Relaxed structures: amorphous Si62Ca38 oxynitride with 18% N

A learned potential made each cell by melting and quenching, and DFT then relaxed it at 0 K.

A cell of the glass, with its volume free (Ca15N10O48Si24), relaxed in r2SCAN+rVV10:
97
Lattice="10.9581 0 0 0 10.9581 0 0 0 10.9581" pbc="T T T"
O 3.328 0.725 0.319
O 5.054 6.93 0.491
Si 10.565 9.546 0.464
O 7.674 8.869 0.565
O 7.517 0.757 0.708
Si 1.708 0.892 0.748
O 5.972 4.078 0.762
O 10.594 7.976 0.797
N 2.882 8.36 0.941
N 1.074 10.312 0.874
Ca 7.247 6.574 1.111
Si 8.016 10.28 1.209
Ca 1.177 6.359 1.372
Si 4.311 7.852 1.614
Ca 5.335 0.655 1.692
O 9.588 10.251 1.672
Si 1.865 9.211 1.998
O 5.217 9.17 2.145
O 1.697 1.651 2.178
Si 6.044 4.002 2.407
O 7.318 10.381 2.747
O 6.366 2.451 2.787
O 7.452 4.888 2.807
O 1.096 8.102 2.916
O 9.995 5.689 2.972
Ca 9.725 8.001 2.952
O 4.13 7.138 3.063
O 7.316 7.766 3.125
O 2.175 5.342 3.207
Ca 8.224 1.452 3.347
Si 6.435 9.072 3.265
O 2.267 10.235 3.265
O 4.03 1.092 3.388
N 4.793 4.518 3.383
Si 2.456 0.895 3.476
Ca 0.729 3.666 3.62
Si 8.839 4.818 3.703
Si 3.677 5.703 3.725
O 9.319 3.268 3.822
O 1.766 1.741 4.637
Ca 4.798 2.634 4.702
O 5.972 9.722 4.695
O 10.299 8.969 4.897
Ca 1.697 8.135 5.072
O 6.762 1.392 5.316
O 3.528 6.281 5.344
N 8.639 5.331 5.433
O 0.339 4.304 5.716
O 7.909 7.95 5.727
Si 6.661 10.783 5.749
Si 9.098 9.044 5.919
O 8.272 10.459 5.915
O 6.005 5.94 6.113
Si 7.521 6.454 6.216
Si 10.186 5.241 6.338
O 2.883 10.013 6.293
Ca 1.403 2.399 6.638
Ca 7.828 3.032 6.583
O 10.841 6.748 6.594
N 4.02 4.046 6.655
Si 4.408 5.687 6.655
O 3.959 1.542 6.769
O 9.933 2.272 7.135
N 5.67 10.548 7.122
Si 4.037 10.888 7.059
O 9.687 8.947 7.458
O 0.884 0.333 7.554
Si 4.471 2.891 7.731
Si 1.856 10.061 7.729
O 7.853 6.615 7.833
N 9.562 4.696 7.895
Si 10.875 7.823 7.871
N 1.421 8.489 8.021
O 4.231 6.357 8.129
O 6.041 2.927 8.18
Ca 9.77 0.349 8.36
Si 10.159 3.211 8.451
N 3.285 10.619 8.639
O 0.839 3.458 8.657
Si 6.157 10.514 8.794
O 7.683 10.917 8.817
Si 8.908 5.895 8.888
O 10.109 7.036 9.091
N 3.438 2.551 9.18
O 5.836 9.059 9.348
Ca 8.155 8.644 9.397
Ca 3.784 8.173 9.471
Si 3.76 0.919 9.706
O 9.365 2.551 9.652
O 5.385 0.727 9.75
Si 1.944 3.241 9.852
O 9.985 9.911 10.005
Ca 7.24 2.472 10.251
Ca 4.538 5.039 10.268
O 8.171 5.642 10.251
O 1.206 1.967 10.616
O 2.275 4.559 10.694

A cell of the glass, with its volume free (Ca16N12O50Si26), relaxed in r2SCAN+rVV10:
104
Lattice="11.198 0 0 0 11.198 0 0 0 11.198" pbc="T T T"
O 10.706 6.936 0.083
O 8.573 5.343 0.233
Ca 3.86 8.339 0.247
O 11.15 10.726 0.194
O 2.478 0.494 0.849
Si 9.404 6.385 1.143
O 5.808 7.772 1.225
Si 11.165 2.418 1.261
O 6.014 3.828 1.291
O 9.584 2.585 1.44
N 8.566 7.801 1.354
Ca 1.247 5.877 1.824
O 2.214 7.876 1.765
Si 7.118 8.307 2.018
Ca 8.516 0.518 2.193
O 0.348 1.104 2.185
O 0.842 3.558 2.152
O 10.236 5.68 2.338
O 7.1 9.908 2.349
Si 1.876 0.618 2.355
Si 6.424 3.565 2.837
O 7.498 2.421 2.971
Si 2.258 8.704 3.108
O 1.995 10.351 3.051
O 7.179 4.971 3.322
O 2.411 1.771 3.435
Ca 9.446 3.83 3.451
Si 1.535 3.21 3.632
O 6.894 7.677 3.609
O 5.09 3.399 3.735
O 2.662 4.454 3.712
O 3.722 8.432 3.771
O 9.794 0.553 4.045
O 1.004 8.238 4.071
Si 6.665 6.218 4.273
Ca 6.037 9.839 4.303
Si 4.136 4.447 4.527
N 4.972 5.976 4.613
N 0.377 3.341 4.825
Si 4.072 7.427 5.105
Ca 0.592 10.63 5.144
N 7.323 0.269 5.399
Si 8.957 0.585 5.402
O 7.695 6.13 5.538
Si 1.183 7.655 5.621
N 2.634 6.865 5.756
O 2.866 10.491 5.833
O 3.773 3.769 5.964
N 5.012 8.508 5.994
O 0.038 6.501 6.067
Si 11.055 2.485 6.206
N 9.327 2.055 6.312
O 9.725 10.556 6.267
Ca 3.256 1.432 6.414
O 0.895 1.28 6.49
O 0.695 8.867 6.533
Ca 1.818 4.885 6.588
Si 4.047 9.756 6.657
O 5.115 11.068 6.761
Si 6.73 0.161 6.948
O 7.372 3.927 6.894
Si 7.762 5.53 7.053
O 9.233 8.103 7.162
Si 10.31 6.927 7.36
Si 8.144 2.593 7.542
O 0.088 3.566 7.497
Si 9.212 9.698 7.554
N 9.362 5.544 7.706
Ca 5.146 4.239 7.875
O 6.596 6.142 7.949
N 7.61 10.219 7.929
N 6.779 1.608 7.953
O 3.654 9.305 8.142
Ca 5.516 8.02 8.292
O 4.174 1.968 8.515
Si 10.112 4.195 8.507
Ca 1.477 9.542 8.463
O 2.925 4.805 8.574
O 0.148 7.17 8.668
O 10.21 9.911 8.797
N 9.049 2.983 8.926
Si 5.525 1.375 9.194
O 1.507 0.455 9.5
Si 7.197 10.269 9.649
O 5.701 10.994 9.603
Ca 10.344 0.873 9.666
O 11.03 4.803 9.706
Ca 2.3 2.586 9.807
O 4.351 6.69 9.944
O 6.152 4.403 9.996
Si 3.279 5.465 10.029
Si 0.329 6.294 10.042
O 7.039 8.7 9.981
O 1.849 6.185 10.601
O 2.126 9.403 10.64
O 8.265 11.063 10.592
O 5.609 2.082 10.685
Ca 6.756 6.538 10.732
O 0.398 2.426 10.947
Si 1.502 10.841 10.926
Ca 8.05 3.294 11.047
Ca 9.666 9.148 10.968
Si 5.19 3.667 11.073
N 3.608 4.175 11.086

A cell of the glass, with its volume free (Ca15N10O48Si24), relaxed in r2SCAN+rVV10:
97
Lattice="10.8852 0 0 0 10.8852 0 0 0 10.8852" pbc="T T T"
O 6.822 1.388 0.177
O 9.21 2.544 0.431
O 0.807 1.647 0.587
O 0.312 4.207 0.644
Ca 4.977 2.853 0.751
O 3.011 7.98 0.765
O 8.157 9.819 0.767
Ca 0.09 7.983 0.897
Ca 5.668 10.257 1.013
Si 2.386 1.662 1.123
Ca 2.355 5.248 1.138
Si 10.672 2.753 1.2
Si 7.865 2.145 1.255
O 2.913 3.185 1.44
O 7.031 3.421 1.748
Ca 8.151 5.517 1.756
O 6.282 6.553 2.286
O 5.069 1.175 2.415
Si 3.023 8.393 2.362
Si 8.221 10.222 2.386
N 2.353 0.756 2.526
N 8.345 1.047 2.512
O 1.479 8.637 2.627
O 4.086 9.619 2.561
O 9.748 6.976 2.661
N 10.527 2.728 2.873
O 9.589 9.533 3.014
O 6.865 9.732 3.038
Si 3.833 0.351 3.126
N 3.761 7.086 3.215
O 1.757 5.337 3.334
Si 5.456 7.112 3.485
Ca 0.755 10.578 3.59
Si 9.299 1.935 3.661
Si 9.709 8.055 3.819
Si 2.864 6.034 4.236
Ca 5.707 2.307 4.292
O 8.227 2.984 4.339
Ca 0.857 3.775 4.691
O 7.539 5.447 4.737
N 4.114 0.42 4.785
O 9.907 0.939 4.855
O 3.842 4.907 4.938
O 8.502 8.011 4.903
O 0.049 8.363 4.878
N 5.886 7.536 4.999
Ca 6.047 9.963 5.323
Si 8.487 4.256 5.352
O 2.287 9.474 5.438
O 9.946 4.807 5.507
O 2.201 6.827 5.509
Si 7.366 6.917 5.474
O 1.49 0.969 5.59
Si 1.389 8.192 5.826
Si 2.907 0.091 5.912
O 6.783 1.228 6.063
Si 10.841 1.038 6.258
Si 3.795 4.296 6.502
N 4.972 3.107 6.624
O 10.698 2.578 6.743
O 7.712 3.708 6.718
N 2.18 3.972 6.928
Si 6.509 2.542 6.958
O 7.835 6.878 7.029
Ca 9.617 8.629 7.193
O 0.889 8.031 7.338
O 10.572 10.722 7.254
N 3.315 0.131 7.535
O 5.512 9.209 7.465
O 4.216 5.538 7.554
Si 0.846 3.358 7.846
Ca 1.868 6.173 8.179
Si 4.455 10.072 8.299
Ca 8.437 5.03 8.474
Ca 3.564 2.207 8.622
O 6.788 2.282 8.582
N 0.006 4.593 8.671
O 1.36 2.146 8.764
Ca 6.686 7.796 8.793
Si 4.806 5.313 9.088
O 6.359 5.612 9.224
Ca 1.3 0.046 9.308
O 5.496 0.105 9.324
O 8.279 0.158 9.329
O 8.707 8.523 9.291
O 3.492 9.139 9.325
Si 6.89 0.946 9.463
O 4.299 3.984 9.812
O 3.846 6.513 9.781
Si 10.746 5.182 10.243
Si 8.993 9.816 10.196
Si 4.032 8.011 10.389
O 0.974 6.378 10.458
O 10.555 9.888 10.542
O 9.236 5.677 10.579
O 5.538 8.367 10.716
O 3.316 1.114 10.77

A cell of the glass, with its volume free (Ca14N10O47Si24), relaxed in r2SCAN+rVV10:
95
Lattice="10.6856 0 0 0 10.6856 0 0 0 10.6856" pbc="T T T"
O 0.49 2.708 0.068
O 3.147 3.58 0.093
O 0.74 10.498 0.086
O 6.414 0.585 0.329
Si 3.507 6.964 0.512
O 5.586 3.092 0.699
O 8.261 2.426 0.81
N 4.639 5.73 0.787
O 4.34 8.322 0.779
O 10.119 8.291 0.822
O 7.209 8.646 0.857
O 2.977 0.853 1.045
Si 6.737 2.047 1.116
Ca 9.839 4.183 1.526
O 2.353 6.999 1.732
Ca 9.888 0.824 1.817
O 1.418 4.429 1.853
Ca 4.588 10.23 1.904
Ca 2.917 2.792 2.254
Si 9.999 7.87 2.406
O 8.197 10.338 2.424
Si 1.519 5.851 2.502
O 10.64 6.358 2.503
Si 7.415 8.948 2.522
O 6.351 1.726 2.673
O 10.052 2.622 3.134
N 8.439 7.691 3.104
O 5.959 8.904 3.137
Ca 4.212 7.494 3.223
O 2.975 9.449 3.243
N 0.109 8.982 3.371
O 1.052 0.689 3.533
Si 1.553 9.814 3.776
O 2.267 5.771 3.963
Si 5.876 1.965 4.187
Si 0.487 2.132 4.161
O 5.102 3.417 4.207
N 1.89 2.962 4.418
O 4.88 0.698 4.491
O 8.267 5.282 4.494
Si 8.379 6.849 4.625
O 5.093 6.123 4.93
Si 2.038 4.5 5.047
Si 10.385 8.908 5.093
O 7.081 1.996 5.305
Si 4.862 4.537 5.434
O 4.663 8.659 5.393
O 1.314 9.392 5.392
N 9.881 7.304 5.472
O 10.352 1.927 5.598
O 7.174 7.509 5.618
O 0.565 4.889 5.711
Si 4.834 10.279 5.781
Ca 8.747 3.775 5.914
N 9.409 9.95 5.915
Si 5.556 7.373 5.958
N 3.345 4.408 6.097
O 6.072 4.292 6.481
Si 0.126 6.274 6.482
Si 9.938 0.66 6.611
N 6.279 10.384 6.644
O 3.585 0.086 6.72
Si 6.999 1.169 6.766
Ca 2.237 2.123 6.975
O 1.375 6.962 7.218
O 8.55 1.298 7.355
O 5.198 7.172 7.492
Ca 8.069 8.676 7.484
O 9.808 5.648 7.609
O 0.446 0.689 7.683
Ca 1.796 9.281 7.663
O 6.104 2.079 7.843
Ca 3.349 5.719 7.996
Si 6.268 3.774 8.054
N 7.919 3.968 8.303
Ca 4.92 0.135 8.7
O 1.6 4.09 8.659
Si 8.639 5.401 8.808
O 7.869 6.801 8.864
O 10.526 8.642 8.943
N 5.103 4.425 9.026
O 6.704 9.471 9.21
O 2.356 1.647 9.317
Ca 9.341 2.437 9.414
Ca 0.588 6.416 9.463
O 3.012 9.915 9.49
O 2.71 6.888 9.802
Ca 5.957 7.233 9.842
Si 1.821 3.121 9.919
O 9.53 5.09 10.139
Si 10.294 9.4 10.31
O 8.94 10.395 10.343
Si 2.286 0.34 10.374
Si 4.673 4.281 10.633
Si 7.354 9.948 10.586

A cell of the glass, with its volume free (Ca15N10O48Si24), relaxed in r2SCAN+rVV10:
97
Lattice="10.8109 0 0 0 10.8109 0 0 0 10.8109" pbc="T T T"
Si 9.221 1.75 0.085
O 5.465 2.268 0.101
O 6.801 4.524 0.122
Ca 3.387 6.544 0.265
O 10.76 2.104 0.489
O 8.903 8.467 0.604
Ca 1.926 3.658 0.801
Ca 9.209 6.175 0.765
Si 5.557 3.744 0.893
O 4.169 4.525 0.853
O 0.177 10.114 0.929
N 4.605 10.72 1.14
O 1.125 6.033 1.24
Si 3.408 9.46 1.291
O 8.343 2.246 1.355
O 4.104 8.17 2.133
O 9.552 4.359 2.317
O 2.205 9.919 2.318
O 6.279 3.552 2.379
O 3.873 2.042 2.542
Si 0.566 9.75 2.466
Si 4.872 0.769 2.602
Si 7.365 2.367 2.598
O 0.295 8.14 2.642
O 6.48 1.011 2.74
Si 0.974 6.663 2.718
Ca 10.587 2.284 2.897
O 8.357 6.576 2.911
Ca 8.31 8.753 3.08
O 1.949 3.682 3.152
O 2.415 6.715 3.449
N 10.255 10.542 3.449
Si 9.28 5.379 3.523
Si 3.852 7.477 3.636
Si 2.733 2.369 3.724
O 0.037 5.929 3.847
O 4.388 0.004 3.916
O 8.347 2.439 3.933
O 1.555 1.316 4.042
O 4.824 6.272 3.966
O 6.294 9.083 4.477
Ca 3.016 4.963 4.979
O 8.764 4.963 4.992
N 3.654 8.55 4.999
Si 4.893 9.712 4.956
Si 9.863 10.255 5.053
N 3.561 2.587 5.155
Ca 6.639 5.858 5.175
O 9.184 8.799 5.273
Si 7.946 1.943 5.45
O 6.357 2.129 5.448
O 8.486 0.413 5.511
Si 4.966 2.846 5.943
Ca 1.981 0.924 6.244
O 5.125 4.419 6.228
Ca 10.671 5.65 6.182
O 1.578 7.188 6.212
O 0.024 10.575 6.315
Ca 7.291 9.372 6.448
O 5.038 10.473 6.438
Si 2.931 8.015 6.505
O 8.643 2.578 6.785
O 1.659 4.172 6.807
O 3.987 6.838 7.08
N 6.807 7.096 7.201
O 4.777 2.144 7.474
Ca 0.253 8.584 7.477
O 9.617 6.865 7.67
N 2.696 9.241 7.672
Si 5.34 0.627 7.778
O 6.907 0.433 8.019
Si 5.333 7.041 8.019
Ca 9.262 0.407 8.136
O 0.858 1.927 8.145
O 10.2 4.191 8.069
Si 8.753 3.463 8.167
Si 0.956 3.559 8.155
Ca 3.747 4.334 8.171
Si 8.19 7.326 8.201
O 7.423 4.345 8.323
O 8.225 8.932 8.484
O 5.108 8.49 8.82
Si 3.674 9.362 9.056
N 4.489 0.147 9.202
N 5.189 5.829 9.202
O 1.795 4.21 9.384
O 10.642 9.625 9.35
O 8.848 2.508 9.458
Si 6.735 5.283 9.502
O 7.87 6.491 9.65
Ca 1.241 0.532 10.026
Ca 6.814 9.852 10.007
N 8.762 0.199 10.512
N 3.001 8.946 10.556
Si 4.314 1.097 10.672
O 2.88 1.769 10.711
Si 9.756 9.666 10.735

A cell of the glass, with its volume free (Ca16N12O50Si26), relaxed in r2SCAN+rVV10:
104
Lattice="11.1826 0 0 0 11.1826 0 0 0 11.1826" pbc="T T T"
Si 5.408 1.18 0.081
N 7.563 9.747 0.128
O 5.968 2.728 0.166
Ca 2.491 6.01 0.247
Si 0.714 2.807 0.325
Si 2.421 0.35 0.48
O 11.023 6.124 0.475
Si 7.784 8.044 0.53
N 4.724 5.023 0.626
O 0.516 8.724 0.694
O 10.413 3.085 0.895
O 1.343 1.446 1.033
Ca 8.242 3.16 1.014
O 1.706 3.97 0.97
N 6.342 7.474 1.134
Ca 4.737 9.273 1.113
Si 10.758 7.47 1.31
O 5.911 0.266 1.374
O 9.18 7.907 1.393
O 8.436 0.928 1.496
Si 7.476 10.845 1.471
Si 5.327 6.268 1.625
O 2.82 10.481 1.638
Ca 3.625 3.035 1.812
O 3.673 6.944 2.084
Ca 11.137 4.597 2.512
Ca 2.014 8.749 2.675
O 0.25 7.288 2.785
O 7.587 9.998 2.885
O 8.971 3.944 3.01
Ca 9.869 1.076 3.212
N 5.513 6.043 3.361
O 5.238 2.929 3.579
O 0.333 2.388 3.701
Si 3.859 6.314 3.676
O 3.291 4.802 3.954
O 5.213 9.475 3.972
O 2.905 2.399 4.21
Si 6.786 9.294 4.153
O 7.291 7.76 4.522
Si 4.123 3.473 4.619
Si 8.595 3.873 4.558
O 3.095 7.377 4.568
O 8.322 2.121 4.75
O 0.128 5.178 4.675
Si 6.551 6.269 4.662
Si 1.43 2.181 4.818
O 1.61 9.429 4.754
O 10.425 10.669 4.784
Ca 0.853 7.167 5.048
Ca 6.099 1.525 5.237
N 7.619 5.096 5.151
Si 0.688 10.538 5.432
O 7.348 10.163 5.514
O 1.534 0.728 5.566
Ca 3.692 9.351 5.808
N 9.617 3.708 5.996
Si 0.025 4.335 6.038
O 5.493 6.298 5.999
O 1.109 3.121 6.128
N 4.666 3.342 6.197
Si 8.916 2.199 6.423
Ca 9.189 6.17 6.738
O 5.277 11.152 6.696
Ca 9.345 10.209 6.821
O 10.402 8.071 6.885
O 5.726 8.624 6.851
O 9.974 1.181 7.037
Si 6.457 10.088 6.962
O 7.472 2.176 7.113
O 0.631 10.126 7.079
O 2.953 5.041 7.245
O 1.785 7.589 7.221
Ca 6.587 4.161 7.274
O 0.092 5.334 7.282
Si 5.498 7.119 7.404
Si 3.781 3.644 7.666
Si 0.539 8.568 7.679
O 2.882 2.342 8.001
Ca 0.848 1.545 8.087
Si 2.624 6.372 8.088
O 6.8 6.484 8.188
O 3.367 9.827 8.222
N 7.491 10.07 8.268
N 4.126 7.202 8.375
Ca 4.207 0.725 8.574
O 8.922 5.267 8.756
N 4.885 3.928 8.969
O 0.432 8.709 9.273
Si 3.896 8.714 9.265
O 1.816 6.025 9.398
Si 7.725 6.001 9.496
Ca 11.042 5.004 9.557
Si 6.791 10.134 9.782
O 0.627 2.828 9.897
O 5.382 9.22 9.872
O 6.195 0.506 9.98
O 8.154 7.324 10.278
O 7.014 4.856 10.415
Si 5.463 4.185 10.515
Si 1.406 9.132 10.539
O 1.538 10.775 10.462
N 2.937 8.435 10.634
N 3.776 1.168 11.082
